Relaxed structures: amorphous SiO2/HfO2 with an oxide layer of 75% Be and 25% Nb

Each slab has the added oxide between SiO2 below and HfO2 above. Learned potentials melted, quenched and relaxed it. DFT then relaxed only its middle, for up to 12 steps.

A slab (Be6Hf24Nb2O107Si24), relaxed in r2SCAN:
163
Lattice="10.5 0 0 0 10.5 0 0 0 29" pbc="T T F"
O 4.485 0.013 5.221
O 4.401 7.62 5.283
O 4.502 2.638 5.767
Si 3.951 9.093 5.819
O 2.312 8.982 5.861
O 3.802 5.15 5.963
Si 5.057 1.201 6.218
O 6.688 1.162 6.383
O 2.048 3.235 6.595
Si 3.596 3.694 6.611
Si 4.222 6.594 6.564
O 0.42 6.954 6.997
Si 1.615 8.083 7.07
O 10.227 4.294 7.22
O 8.996 0.065 7.269
O 5.656 6.439 7.306
O 4.698 9.013 7.283
O 8.428 6.353 7.496
O 2.917 7.122 7.479
Si 7.608 0.792 7.699
O 4.47 0.941 7.735
Si 0.862 3.185 7.695
Si 9.959 5.845 7.737
O 0.477 1.61 7.878
O 0.916 9.347 7.871
Si 10.395 0.1 8.132
O 4.059 3.789 8.159
Si 6.963 6.134 8.198
Si 5.059 10.08 8.431
O 6.933 4.547 8.489
O 8.03 2.126 8.57
O 6.671 10.283 8.598
O 1.39 3.783 9.122
O 10.247 5.827 9.335
Si 7.24 3.263 9.423
O 6.939 7.161 9.41
Si 4.32 3.423 9.735
O 10.086 10.334 9.69
O 5.76 2.69 9.868
O 2.298 6.118 9.886
O 4.515 9.838 9.909
Si 1.022 5.128 10.011
O 3.219 2.556 10.599
O 4.442 4.837 10.562
O 8.154 3.57 10.686
O 4.516 7.457 10.714
O 9.053 8.113 10.713
Si 3.599 6.185 10.812
Si 7.546 7.603 10.828
Si 10.174 9.247 10.909
Si 5.013 8.939 11.17
O 6.641 8.866 11.308
O 1.035 8.556 11.37
O 0.63 2.144 11.512
O 2.334 0.216 11.618
Si 2.261 1.771 11.647
O 0.781 5.056 11.649
O 7.378 6.291 11.735
Be 7.93 3.203 12.086
O 9.73 10.288 12.109
Be 1.843 9.476 12.295
O 3.022 6.249 12.384
Si 10.119 1.3 12.452
O 4.479 9.386 12.577
O 8.583 1.919 12.746
Si 1.497 5.752 12.927
O 6.882 3.908 12.998
O 2.635 2.178 13.229
Si 7.359 5.54 13.155
Be 7.595 0.768 13.297
O 6.085 1.112 13.483
Be 2.955 3.55 13.752
O 8.807 5.371 13.78
O 0.834 6.957 13.813
Be 5.122 10.141 13.768
O 4.431 3.951 13.856
O 1.587 9.501 13.935
O 0.218 1.349 13.964
O 2.055 4.723 14.029
O 6.116 6.155 13.997
O 8.407 7.857 14.18
Hf 4.229 6.006 14.322
Nb 5.874 2.775 14.454
O 8.227 10.494 14.453
Be 9.18 6.587 14.637
O 3.991 0.191 14.732
O 3.199 7.724 14.849
Si 1.586 8.094 14.777
O 6.028 9.107 14.802
Hf 2.118 0.885 14.964
Si 7.668 9 14.993
Nb 9.272 1.685 15.415
O 7.518 2.8 15.408
O 10.09 3.257 15.775
O 4.293 5.528 16.146
O 9.568 6.304 16.124
O 5.161 2.866 16.168
Hf 4.267 9.228 16.227
O 0.423 0.683 16.291
O 2.449 2.544 16.294
O 1.007 8.264 16.279
O 8.323 8.804 16.534
O 2.712 10.436 16.805
O 8.562 0.978 16.922
O 1.657 5.371 16.877
Hf 10.334 4.649 17.173
O 5.634 10.091 17.218
Hf 3.447 4.162 17.261
O 6.376 6.98 17.431
Hf 9.856 9.892 17.5
O 8.129 4.837 17.608
Hf 8.294 6.874 17.635
O 3.583 7.825 17.583
Hf 6.814 3.265 17.666
Hf 2.008 1.374 18.049
Hf 1.667 7.176 18.133
O 5.388 4.503 18.298
O 0.688 3.354 18.747
O 10.239 6.026 18.683
Hf 4.901 6.628 18.701
O 0.052 8.52 18.746
O 5.87 1.787 18.828
O 8.325 2.637 18.871
O 3.023 5.472 18.877
Hf 6.406 10.252 18.941
O 0.333 0.702 19.039
O 3.281 2.844 18.974
O 8.369 9.952 18.988
O 3.014 0.433 19.504
O 5.771 8.404 19.622
O 8.291 7.311 19.716
O 2.42 7.731 19.925
Hf 9.76 2.3 20.079
Hf 2.118 4.055 20.335
Hf 4.767 2.208 20.52
Hf 9.556 5.856 20.65
O 5.387 6.088 20.632
Hf 9.44 9.209 20.618
O 5.601 0.219 20.756
O 1.056 5.589 20.901
Hf 1.959 0.498 21.136
O 9.149 3.923 21.182
Hf 6.822 7.541 21.218
O 9.108 0.755 21.279
O 1.207 2.426 21.308
O 3.841 4.05 21.41
O 0.674 9.553 21.44
O 6.629 2.63 21.474
O 10.088 7.464 21.688
Hf 1.679 7.622 21.691
O 7.764 9.22 21.835
O 7.885 5.963 21.924
O 3.676 1.241 21.96
Hf 7.397 0.879 22.394
Hf 4.483 5.763 22.433
O 2.796 9.354 22.392
Hf 4.715 9.806 22.373
O 5.281 7.834 22.544
Hf 7.522 4.006 22.609
O 2.729 6.495 22.936
O 5.867 4.764 23.407
O 8.12 2.35 23.513
O 5.955 0.187 23.564

A slab (Be6Hf24Nb2O107Si24), relaxed in r2SCAN:
163
Lattice="10.5 0 0 0 10.5 0 0 0 28" pbc="T T F"
O 0.985 2.749 5.134
O 1.237 5.369 5.261
O 4.037 5.784 5.332
O 2.121 0.061 5.508
O 10.129 0.573 5.509
O 2.299 7.861 5.486
O 9.185 4.072 5.717
Si 1.067 1.28 5.843
Si 0.334 4.105 5.831
O 6.572 4.59 5.82
Si 2.515 6.272 5.809
O 8.583 8.67 5.814
O 7.373 2.01 5.896
O 6.233 7.219 5.88
Si 5.492 5.781 6.146
Si 7.741 3.559 6.348
Si 1.964 9.177 6.383
Si 9.562 9.841 6.422
O 6.373 9.893 6.353
Si 7.108 8.425 6.512
Si 7.122 0.737 6.911
O 0.416 9.106 6.933
O 8.574 0.166 7.438
O 1.441 1.63 7.412
O 0.587 4.054 7.432
O 2.531 6.176 7.427
O 5.068 5.57 7.706
O 2.905 9.26 7.709
O 7.752 3.458 8.003
O 3.155 3.699 7.977
Si 1.657 3.068 8.149
O 7.347 8.009 8.072
O 6.284 1.317 8.168
Si 3.575 5.255 8.261
Si 6.732 2.646 9.037
O 4.847 8.374 9.143
Si 3.302 8.954 9.231
Si 6.383 7.957 9.396
O 5.452 3.421 9.553
O 1.456 2.864 9.736
O 3.754 5.584 9.846
O 2.3 7.732 9.759
O 6.512 6.421 9.924
O 7.632 2.189 10.32
O 3.114 10.121 10.276
Si 2.522 6.403 10.587
Be 4.689 4.06 10.671
O 1.388 5.28 10.676
O 6.857 8.849 10.748
Si 1.85 3.721 11.052
O 0.53 0.014 11.172
Be 2.045 10.352 11.329
O 3.411 3.61 11.51
Si 6.544 6.085 11.49
O 5.791 4.703 11.819
Si 7.81 1.831 11.877
O 8.351 0.268 11.99
O 8.073 6.414 11.986
O 2.973 6.754 12.081
O 0.853 3.367 12.238
Si 9.898 10.28 12.249
O 5.62 7.194 12.291
Si 6.314 8.667 12.267
O 9.015 2.676 12.538
O 9.79 8.65 12.528
O 6.429 2.099 12.719
O 5.261 9.734 12.821
O 2.572 10.286 12.841
Si 8.83 7.447 12.995
Si 10.496 2.471 13.263
O 7.469 8.395 13.52
O 10.358 0.776 13.558
Hf 5.401 3.561 13.567
Si 3.255 6.614 13.617
Si 3.825 9.652 13.566
O 9.568 6.488 14.031
O 1.678 2.184 14.159
O 3.604 8.111 14.17
O 4.06 5.354 14.255
O 6.885 4.206 14.622
O 1.907 6.392 14.558
O 10.119 3.384 14.66
O 3.847 10.441 14.996
Nb 1.775 0.698 15.143
O 4.434 2.788 15.145
Be 7.164 8.437 15.131
O 1.231 9.38 15.109
Hf 0.169 5.361 15.198
Be 3.014 5.354 15.589
O 5.775 8.493 15.737
Be 9.883 2.369 15.794
O 8.424 8.239 15.972
Be 4.849 9.773 16.11
Hf 2.125 8.035 16.234
O 0.288 1.259 16.322
O 1.861 4.512 16.288
Hf 7.516 4.091 16.448
O 0.402 7.005 16.524
O 9.273 5.093 16.62
O 5.654 0.455 16.802
O 8.73 2.467 16.771
O 3.382 6.399 16.761
Hf 4.461 2.128 16.937
O 2.703 1.04 16.962
O 6.238 5.657 17.152
O 3.743 9.002 17.273
Hf 5.196 7.39 17.438
Nb 9.601 8.275 17.369
O 6.183 3.005 17.528
O 9.194 10.03 17.848
O 1.216 8.965 17.859
Hf 9.739 1.391 18.231
Hf 2.199 4.759 18.299
O 3.902 3.652 18.355
O 0.508 3.646 18.477
O 6.307 8.657 18.475
O 8.878 7.116 18.602
Hf 2.539 10.336 18.613
Hf 6.343 0.061 18.663
Hf 9.672 5.164 18.673
O 7.836 4.443 18.824
Hf 5.765 4.572 18.83
O 4.447 0.834 19.092
O 1.002 6.162 19.126
O 4.621 6.286 19.142
O 1.016 1.014 19.153
O 7.911 1.258 19.182
O 2.695 5.099 20.803
O 6.205 5.104 20.799
O 9.702 5.103 20.805
O 2.697 10.347 20.801
O 9.708 10.35 20.794
O 6.207 10.35 20.799
O 2.7 2.371 21.001
O 6.203 2.375 20.991
O 9.701 2.377 20.992
O 2.71 7.624 20.998
O 6.21 7.627 20.989
O 9.713 7.625 20.997
Hf 0.949 1.257 21.284
Hf 4.453 1.259 21.286
Hf 7.954 1.259 21.28
Hf 0.959 6.507 21.291
Hf 4.459 6.51 21.284
Hf 7.959 6.51 21.285
Hf 2.701 3.842 22.386
Hf 6.204 3.844 22.38
Hf 9.701 3.843 22.386
Hf 2.71 9.093 22.386
Hf 6.212 9.092 22.381
Hf 9.712 9.095 22.382
O 7.963 10.384 22.75
O 0.947 2.691 22.813
O 4.455 2.695 22.811
O 7.951 2.693 22.809
O 0.953 5.132 22.763
O 4.452 5.134 22.752
O 7.95 5.136 22.758
O 0.964 7.94 22.818
O 4.465 7.942 22.813
O 7.959 7.943 22.811
O 0.954 10.382 22.755
O 4.456 10.384 22.754

A slab (Be6Hf24Nb2O107Si24), relaxed in r2SCAN:
163
Lattice="10.5 0 0 0 10.5 0 0 0 28" pbc="T T F"
O 5.09 1.649 5.181
O 2.459 2.173 5.196
O 3.092 10.142 5.163
O 7.808 2.2 5.446
O 2.63 7.328 5.47
Si 3.602 1.123 5.666
O 6.095 4.151 5.707
O 10.441 2.784 5.761
O 9.418 0.23 5.924
Si 6.279 2.517 5.898
O 2.141 4.635 5.854
O 0.182 6.115 5.916
Si 3.26 8.761 6.014
Si 1.507 3.139 6.093
Si 9.194 1.832 6.222
Si 1.749 6.162 6.246
O 4.846 8.746 6.237
O 8.343 5.433 6.353
O 9.32 8.074 6.481
Si 6.777 5.261 6.698
O 6.265 6.781 6.653
O 7.219 9.412 6.776
Si 9.443 6.507 6.852
Si 8.832 9.543 6.877
Si 6.088 8.315 7.143
O 3.617 1.126 7.297
O 6.202 2.205 7.497
O 2.619 8.9 7.491
O 1.699 2.822 7.688
O 8.988 1.961 7.847
O 1.749 6.509 7.854
O 6.53 4.688 8.198
Si 3.077 2.262 8.324
O 4.138 3.494 8.424
O 9.324 9.931 8.375
O 9.465 6.393 8.484
Si 5.746 3.326 8.575
Si 2.61 7.685 8.566
O 5.972 8.357 8.776
O 3.969 6.852 8.88
Si 8.964 0.863 9.054
O 7.479 0.657 9.649
O 3.343 1.652 9.845
Si 5.086 7.495 9.853
O 1.928 8.319 9.88
O 5.863 2.835 10.095
Si 9.432 6.222 10.082
O 9.891 1.277 10.334
O 8.119 5.365 10.537
O 5.754 6.274 10.638
O 0.195 5.372 10.653
Si 4.671 1.933 10.788
O 9.335 7.664 10.857
O 4.294 8.392 10.947
Si 7.042 0.295 11.161
O 5.45 0.574 11.243
Si 2.693 8.527 11.291
O 7.334 9.252 11.516
Si 6.926 5.691 11.575
Si 9.46 1.82 11.828
O 9.359 3.429 11.861
O 2.542 10 11.985
O 4.315 2.722 12.138
Si 0.026 4.57 12.062
Si 8.382 8.149 12.08
O 7.985 1.201 12.16
O 2.087 7.487 12.349
O 1.356 3.702 12.457
O 6.362 4.487 12.521
O 7.458 6.881 12.543
Be 4.733 4.115 12.774
O 0.08 1.458 12.968
O 3.864 5.287 13.11
O 10.182 5.533 13.272
O 9.089 8.661 13.444
Si 1.212 2.503 13.547
O 2.635 1.748 13.69
Be 4.281 2.071 13.65
Nb 3.045 10.263 13.799
Hf 2.868 6.619 13.932
Be 6.506 3.873 13.955
O 3.949 8.491 14.021
O 4.655 0.561 14.103
O 5.109 3.244 14.358
Be 10.407 5.842 14.728
O 0.96 3.038 15.05
O 7.152 4.285 15.24
O 6.743 6.986 15.229
Hf 8.4 8.138 15.229
O 1.767 10.07 15.168
O 1.374 6.151 15.251
Be 7.645 5.688 15.497
O 9.12 6.261 15.535
Hf 5.159 8.255 15.627
O 6.844 9.522 15.628
O 3.905 6.676 15.823
Hf 5.378 3.929 16.419
O 3.357 4.319 16.685
Hf 1.836 2.971 16.83
O 3.793 9.154 16.926
O 3.132 1.331 16.975
Hf 2.318 6.191 17.143
O 8.935 8.676 17.115
O 1.288 8.133 17.214
Hf 1.855 10.143 17.182
O 8.347 1.123 17.282
O 0.554 1.464 17.395
O 0.812 4.617 17.424
O 6.144 5.336 17.468
Hf 7.245 9.914 17.581
O 6.023 8.003 17.732
O 5.52 2.552 17.771
Be 5.439 6.515 17.955
O 3.959 6.752 18.523
Nb 9.584 1.176 18.624
O 5.555 10.411 18.627
Hf 4.14 1.551 18.703
Hf 10.366 8.088 18.659
O 0.287 10.034 18.706
Hf 4.409 8.733 18.817
O 1.28 6.491 19.026
O 9.088 6.504 19.042
O 2.661 2.9 19.083
O 9.427 3.043 19.119
Hf 10.258 4.932 19.064
O 2.914 10.148 19.112
O 8.33 10.123 19.258
O 0.989 1.333 20.73
O 6.239 1.328 20.741
O 0.985 4.829 20.73
O 6.235 4.823 20.743
O 0.987 8.331 20.732
O 6.236 8.319 20.743
O 3.519 1.328 20.925
O 8.767 1.326 20.935
O 3.514 4.832 20.928
O 8.761 4.823 20.943
O 3.516 8.331 20.927
O 8.765 8.325 20.938
Hf 2.401 3.079 21.209
Hf 7.65 3.074 21.23
Hf 2.4 6.58 21.211
Hf 7.65 6.574 21.229
Hf 2.401 10.08 21.211
Hf 7.653 10.075 21.225
Hf 4.985 1.327 22.322
Hf 10.242 1.327 22.32
Hf 4.983 4.828 22.324
Hf 10.242 4.824 22.322
Hf 4.984 8.327 22.324
Hf 10.24 8.326 22.321
O 1.037 3.08 22.687
O 3.838 3.079 22.738
O 6.28 3.074 22.702
O 1.036 6.578 22.688
O 3.838 6.581 22.743
O 6.281 6.572 22.702
O 1.036 10.082 22.686
O 3.837 10.078 22.746
O 6.28 10.076 22.693
O 9.095 3.073 22.755
O 9.096 6.578 22.752
O 9.094 10.078 22.752

A slab (Be6Hf24Nb2O107Si24), relaxed in r2SCAN:
163
Lattice="10.5 0 0 0 10.5 0 0 0 28" pbc="T T F"
O 4.387 8.602 5.177
O 2.157 7.042 5.317
O 7.006 9.18 5.342
O 1.742 9.541 5.395
O 4.971 0.527 5.587
O 9.665 8.575 5.604
Si 2.89 8.423 5.752
Si 5.517 9.542 5.894
O 5.868 2.868 6.031
O 10.315 5.756 5.997
O 10.125 0.453 6.124
O 2.182 4.626 6.056
O 7.888 6.806 6.1
O 8.047 4.34 6.201
Si 8.16 8.385 6.176
Si 0.329 9.527 6.214
O 3.144 2.26 6.34
Si 1.388 6 6.294
Si 4.702 1.822 6.498
O 0.4 2.81 6.515
Si 8.85 5.644 6.665
Si 1.938 3.24 6.819
Si 7.188 3.207 6.923
Si 9.874 1.693 7.096
O 8.286 2.009 7.079
O 3.113 8.473 7.369
O 5.635 9.435 7.507
O 1.496 6.551 7.826
O 8.072 8.752 7.77
O 0.643 9.047 7.752
O 4.987 1.571 8.091
O 8.966 5.626 8.289
Si 1.843 8.073 8.293
O 1.97 3.516 8.404
O 6.578 3.609 8.393
O 10.328 1.296 8.581
Si 6.776 9.222 8.634
Si 5.443 2.713 9.149
O 7.279 0.038 9.455
O 4.171 3.542 9.626
Si 2.619 3.128 9.818
O 2.235 8.22 9.817
O 6.107 8.281 9.761
Si 9.179 5.506 9.893
O 2.104 1.58 10.02
Si 0.491 1.287 10.068
O 0.235 5.525 10.338
O 5.859 1.955 10.506
O 8.497 4.131 10.512
O 8.492 6.843 10.501
O 0.217 10.333 10.694
Si 6.888 0.781 10.827
O 10.34 2.421 11.05
O 2.15 3.911 11.107
Si 2.647 7.87 11.341
Si 5.766 8.512 11.312
O 8.069 1.525 11.6
Si 8.898 2.951 11.573
Si 1.263 5.168 11.577
O 4.219 8.241 11.582
O 2.386 6.342 11.669
O 6.203 10.104 11.793
Si 8.439 7.36 12.047
Si 0.279 9.578 12.117
O 9.44 8.664 12.197
O 6.824 7.758 12.261
O 1.67 8.764 12.254
O 0.513 4.864 12.928
O 8.638 3.552 13.076
O 8.753 6.227 13.063
O 0.455 0.191 13.288
Be 9.619 5.05 13.49
Be 6.305 9.829 13.521
O 4.903 9.842 14.028
O 7.609 9.644 14.289
O 6.262 4.822 14.508
Be 5.517 6.289 14.743
O 3.989 6.512 14.709
Si 0.554 0.771 14.792
Nb 7.64 3.758 14.869
O 9.818 1.803 14.961
O 6.968 1.909 15.165
O 9.207 4.889 15.188
O 2.103 1.04 15.312
O 6.52 7.346 15.349
O 9.46 7.765 15.323
Be 7.785 8.309 15.28
O 2.062 8.563 15.265
Hf 3.606 9.859 15.375
Hf 8.407 0.444 15.591
Be 0.493 8.632 15.752
O 10.427 10.108 15.789
O 1.147 5.672 15.966
Hf 2.886 6.779 16.24
Nb 9.938 6.312 16.412
O 4.439 0.693 16.759
O 7.761 9.208 16.811
O 7.421 3.737 16.854
O 4.267 8.575 16.869
O 4.379 3.193 17.091
O 4.667 6.017 17.085
Hf 2.712 1.948 17.245
O 0.669 7.901 17.177
O 8.05 6.331 17.295
O 8.121 1.255 17.431
Hf 6.125 2.002 17.367
O 0.788 2.613 17.394
Hf 6.25 7.216 17.396
O 2.435 0.248 18.213
Be 9.975 1.905 18.157
O 2.547 5.462 18.223
O 9.982 5.466 18.256
O 10.031 0.408 18.596
Hf 1.004 4.257 18.634
Hf 4.441 4.626 18.565
Hf 7.944 4.675 18.587
Hf 0.847 9.317 18.638
Hf 4.343 9.726 18.581
O 6.069 0.463 18.7
Hf 8.066 10.002 18.656
O 6.224 5.708 18.913
O 6.179 3.178 19.035
O 6.082 8.471 19
O 2.748 3.032 19.075
O 9.529 3.104 19.094
O 2.701 8.451 19.143
O 9.509 8.512 19.148
O 0.887 4.33 20.727
O 4.388 4.331 20.728
O 7.89 4.328 20.727
O 0.896 9.581 20.723
O 4.395 9.576 20.723
O 7.889 9.58 20.726
O 0.888 1.805 20.921
O 4.391 1.803 20.914
O 7.886 1.802 20.918
O 7.893 7.05 20.915
O 0.885 7.054 20.921
O 4.389 7.051 20.924
Hf 2.639 2.92 21.207
Hf 6.138 2.922 21.209
Hf 9.637 2.92 21.209
Hf 2.638 8.167 21.206
Hf 6.142 8.168 21.207
Hf 9.638 8.17 21.206
Hf 0.89 0.332 22.307
Hf 4.391 0.332 22.305
Hf 7.888 0.334 22.309
Hf 0.884 5.582 22.312
Hf 4.386 5.582 22.314
Hf 7.889 5.584 22.311
O 2.643 1.478 22.73
O 6.136 1.483 22.737
O 9.637 1.483 22.736
O 2.636 4.286 22.683
O 6.136 4.29 22.684
O 9.636 4.29 22.682
O 2.632 6.729 22.736
O 6.141 6.731 22.734
O 9.635 6.734 22.741
O 2.643 9.537 22.678
O 6.142 9.539 22.68
O 9.643 9.543 22.674

A slab (Be6Hf24Nb2O107Si24), relaxed in r2SCAN:
163
Lattice="10.5 0 0 0 10.5 0 0 0 28" pbc="T T F"
O 1.002 2.716 5.206
O 2.278 7.878 5.228
O 2.104 0.169 5.269
O 9.487 4.816 5.323
O 1.642 5.239 5.335
O 3.65 2.209 5.471
O 10.461 9.365 5.531
Si 0.465 4.179 5.748
Si 2.14 1.703 5.821
Si 1.547 9.244 5.81
O 4.192 6.049 5.913
Si 2.596 6.413 5.933
O 9.032 7.354 5.914
O 7.857 9.764 5.877
O 6.905 5.936 5.971
O 5.622 3.816 6.07
O 6.033 1.217 6.243
Si 8.516 5.862 6.184
Si 9.152 8.893 6.342
Si 4.952 2.414 6.419
Si 5.515 5.344 6.586
Si 6.982 0.121 6.945
O 0.287 3.91 7.338
O 1.738 9.137 7.413
O 2.01 1.713 7.457
O 2.138 6.531 7.488
O 8.753 5.523 7.748
O 6.092 9.52 7.775
O 8.085 0.843 7.929
O 4.447 2.524 7.969
O 9.304 9.105 7.978
O 5.449 5.414 8.222
O 3.814 0.083 8.337
Si 2.284 7.912 8.31
Si 9.769 4.477 8.439
Si 3.244 1.565 8.499
O 3.886 8.082 8.559
Si 4.805 9.402 8.746
Si 8.839 10.293 8.942
O 9.193 3.071 9.135
O 10.092 0.585 9.601
O 10.346 5.249 9.738
O 1.554 7.851 9.736
Si 5.905 5.333 9.754
O 2.885 1.97 10.004
O 7.163 4.389 9.954
O 7.876 9.812 10.106
Be 7.934 3.212 10.17
Si 9.83 2.001 10.295
O 6.27 6.833 10.271
O 5.261 9.572 10.275
O 4.729 4.703 10.633
O 0.584 2.623 10.976
O 8.783 7.033 11.03
Si 6.599 9.902 11.126
O 8.474 2.137 11.179
Si 9.9 5.867 11.184
Si 2.162 2.616 11.296
Si 1.888 7.485 11.286
O 3.262 6.678 11.45
Si 7.242 7.111 11.538
O 2.478 4.152 11.6
Si 3.727 5.164 11.796
O 0.691 6.553 11.843
O 6.49 0.781 11.87
O 6.921 8.608 12.113
O 1.994 8.861 12.116
O 9.279 4.715 12.159
Be 7.508 1.789 12.502
O 2.361 1.74 12.619
O 7.019 5.932 12.635
O 10.397 10.267 12.963
Si 7.988 4.718 13.186
O 7.317 3.247 13.308
O 4.33 5.067 13.271
Si 1.251 9.448 13.424
O 4.752 2.096 13.64
O 7.78 0.882 14.025
Hf 8.986 9.869 14.238
O 2.258 10.351 14.312
Nb 3.153 1.583 14.359
O 0.645 8.311 14.408
O 8.479 5.334 14.634
O 8.219 8.086 14.658
Hf 6.2 1.837 15.025
O 2.728 3.359 15.087
Hf 3.971 5.175 15.198
O 2.666 6.528 15.173
Be 1.562 7.551 15.429
O 4.443 0.646 15.586
O 5.976 6.101 15.621
O 10.271 2.948 15.742
Nb 7.703 6.66 15.761
O 9.85 0.042 15.951
Be 1.394 3.281 15.982
O 5.855 3.48 16.02
Be 0.054 1.47 16.107
O 1.538 1.585 16.588
O 6.594 0.778 16.748
O 6.488 8.485 16.724
O 1.25 4.526 16.944
O 1.236 8.108 16.87
Hf 4.933 9.813 17.106
O 8.082 4.991 17.263
O 4.224 5.161 17.339
O 8.816 7.524 17.339
O 4.043 8.002 17.383
Hf 10.088 9.159 17.422
Hf 9.842 3.873 17.502
Hf 6.165 4.446 17.752
O 8.908 2.189 17.872
Be 4.512 6.637 18.078
O 3.301 10.257 18.272
Hf 7.428 1.138 18.517
Hf 2.172 1.425 18.52
Hf 7.249 8.222 18.511
O 3.294 2.954 18.624
Hf 2.373 4.811 18.619
Hf 2.346 8.142 18.571
O 8.546 9.851 18.565
O 6.03 6.465 18.737
O 6.212 2.835 18.884
O 0.773 9.813 18.888
O 5.972 9.885 18.928
O 0.652 3.059 18.977
O 0.896 6.416 18.997
O 3.402 6.497 19.177
O 1.933 1.183 20.623
O 7.18 1.179 20.611
O 1.936 4.68 20.63
O 7.183 4.686 20.614
O 1.933 8.176 20.623
O 7.181 8.177 20.618
O 4.653 1.171 20.812
O 9.908 1.181 20.813
O 4.658 4.674 20.82
O 9.909 4.678 20.817
O 4.657 8.172 20.818
O 9.908 8.179 20.811
Hf 0.526 2.929 21.112
Hf 5.769 2.923 21.095
Hf 0.527 6.429 21.108
Hf 5.775 6.424 21.106
Hf 0.524 9.928 21.103
Hf 5.771 9.924 21.101
Hf 3.189 1.171 22.208
Hf 8.436 1.178 22.197
Hf 3.192 4.671 22.213
Hf 8.436 4.678 22.2
Hf 3.189 8.17 22.209
Hf 8.439 8.178 22.2
O 1.897 2.923 22.587
O 4.34 2.918 22.631
O 7.144 2.93 22.563
O 9.584 2.927 22.633
O 1.897 6.43 22.585
O 4.34 6.42 22.636
O 7.146 6.429 22.579
O 9.586 6.43 22.627
O 1.897 9.928 22.575
O 4.34 9.92 22.633
O 7.145 9.934 22.57
O 9.586 9.928 22.626

A slab (Be6Hf24Nb2O107Si24), relaxed in r2SCAN:
163
Lattice="10.5 0 0 0 10.5 0 0 0 28" pbc="T T F"
O 3.56 4.599 5.056
O 1.228 3.155 5.259
O 6.222 5.467 5.31
O 5.62 2.829 5.383
O 1.014 5.761 5.409
O 0.452 0.403 5.654
Si 5.069 4.354 5.703
Si 2.032 4.522 5.708
O 8.871 6.285 5.724
O 6.392 0.08 5.767
O 6.923 8.059 5.832
O 0.21 8.219 5.914
Si 7.275 6.494 6.065
Si 0.953 1.858 6.22
Si 10.4 6.647 6.21
Si 6.131 1.59 6.335
Si 7.186 9.444 6.646
Si 10.399 9.663 6.587
O 2.431 1.623 6.83
O 8.786 9.761 6.757
O 7.603 1.926 6.894
O 10.278 2.245 7.274
O 4.848 4.446 7.31
O 2.263 4.556 7.32
O 5.017 1.381 7.488
O 8.531 4.134 7.649
O 7.056 6.276 7.657
Si 8.781 2.547 7.781
O 0.083 6.417 7.821
Si 3.51 1.493 8.022
O 0.661 9.747 8.032
O 6.623 9.384 8.181
Si 3.548 4.322 8.279
Si 7.683 5.137 8.588
O 3.064 0.186 8.831
O 3.448 2.837 8.926
Si 10.37 5.861 9.295
Si 1.658 10.013 9.316
O 8.7 2.256 9.356
O 3.636 5.406 9.449
O 6.533 4.475 9.485
O 8.785 5.745 9.591
O 0.582 4.464 9.761
Si 6.564 9.45 9.834
O 7.074 0.466 10.184
O 2.136 8.781 10.225
O 0.794 0.527 10.259
O 0.371 6.974 10.327
O 7.543 8.191 10.306
Si 7.91 1.727 10.659
O 5.262 9.365 10.752
Si 6.515 4.427 11.106
Si 3.687 5.38 11.07
Si 0.948 4.183 11.338
O 7.128 2.947 11.433
O 3.558 6.904 11.534
Si 0.156 1.153 11.581
O 2.503 4.447 11.63
O 4.999 4.593 11.613
O 9.037 1.176 11.672
O 7.28 5.727 11.695
Si 7.697 7.3 11.657
Si 2.621 8.245 11.698
O 0.641 2.675 11.76
Si 0.129 6.855 11.928
Be 4.813 9.625 12.2
O 0.139 5.253 12.268
O 9.184 7.437 12.284
O 3.374 9.348 12.543
O 1.312 7.726 12.566
O 6.801 8.051 12.778
O 0.469 0.273 12.915
O 5.562 10.13 13.653
Nb 6.945 9.056 14.356
O 8.727 9.665 14.407
Nb 10.103 0.554 14.581
O 1.171 1.962 14.759
O 8.957 1.897 15.02
Be 5.054 0.144 15.203
O 4.611 1.678 15.162
O 4.744 5.445 15.254
Be 1.391 3.4 15.386
O 6.396 7.549 15.357
Hf 2.676 1.235 15.831
Hf 4.918 3.565 15.843
O 7.036 3.758 15.897
O 0.267 4.23 15.873
O 3.678 9.978 15.883
Be 8.381 2.967 15.952
O 0.564 10.229 15.986
O 6.436 10.161 16.016
O 2.85 3.3 16.052
Si 5.242 6.7 16.12
Be 3.304 8.823 16.825
O 4.11 7.55 16.863
O 8.825 3.173 17.487
O 6.047 6.214 17.487
O 1.927 1.19 17.714
Hf 0.088 4.773 17.686
O 1.616 6.005 17.68
O 5.303 3.741 17.765
O 8.884 5.866 17.768
O 8.928 0.406 17.875
Hf 7.238 4.545 17.862
O 5.237 1.033 17.998
O 2.236 8.946 18.012
Hf 0.469 10.146 18.024
Hf 6.91 10.193 17.997
O 7.482 8.406 18.655
Be 4.34 0.007 18.789
O 5.117 9.209 18.836
O 10.427 8.454 18.941
O 0.287 3.303 19.104
Hf 1.809 7.22 19.13
Hf 8.924 1.999 19.221
Hf 5.46 7.279 19.179
Hf 8.899 7.172 19.332
Hf 2 2.282 19.43
Hf 5.287 2.475 19.392
O 7.223 3.312 19.459
O 3.539 3.419 19.591
O 3.68 6.53 19.693
O 0.216 0.799 19.752
O 3.583 0.796 19.844
O 7.199 0.803 19.759
O 0.138 6.051 19.818
O 7.105 6.052 19.79
O 1.896 2.004 21.437
O 5.399 2.007 21.434
O 8.89 2.01 21.438
O 1.912 7.253 21.43
O 5.406 7.256 21.43
O 8.898 7.258 21.437
O 1.905 4.726 21.63
O 5.405 4.728 21.632
O 8.905 4.732 21.64
O 1.901 9.978 21.626
O 5.405 9.981 21.625
O 8.903 9.98 21.628
Hf 0.152 0.594 21.919
Hf 3.653 0.595 21.915
Hf 7.153 0.599 21.917
Hf 0.157 5.841 21.92
Hf 3.656 5.844 21.916
Hf 7.153 5.847 21.922
Hf 1.902 3.258 23.022
Hf 5.401 3.258 23.022
Hf 8.9 3.259 23.027
Hf 1.907 8.506 23.015
Hf 5.406 8.509 23.015
Hf 8.904 8.511 23.02
O 0.146 1.962 23.393
O 3.652 1.964 23.389
O 7.146 1.966 23.395
O 3.651 4.407 23.448
O 0.162 7.212 23.387
O 3.66 7.215 23.388
O 7.15 7.217 23.394
O 0.154 9.653 23.445
O 3.654 9.657 23.44
O 7.156 9.659 23.442
O 0.156 4.404 23.452
O 7.151 4.409 23.452
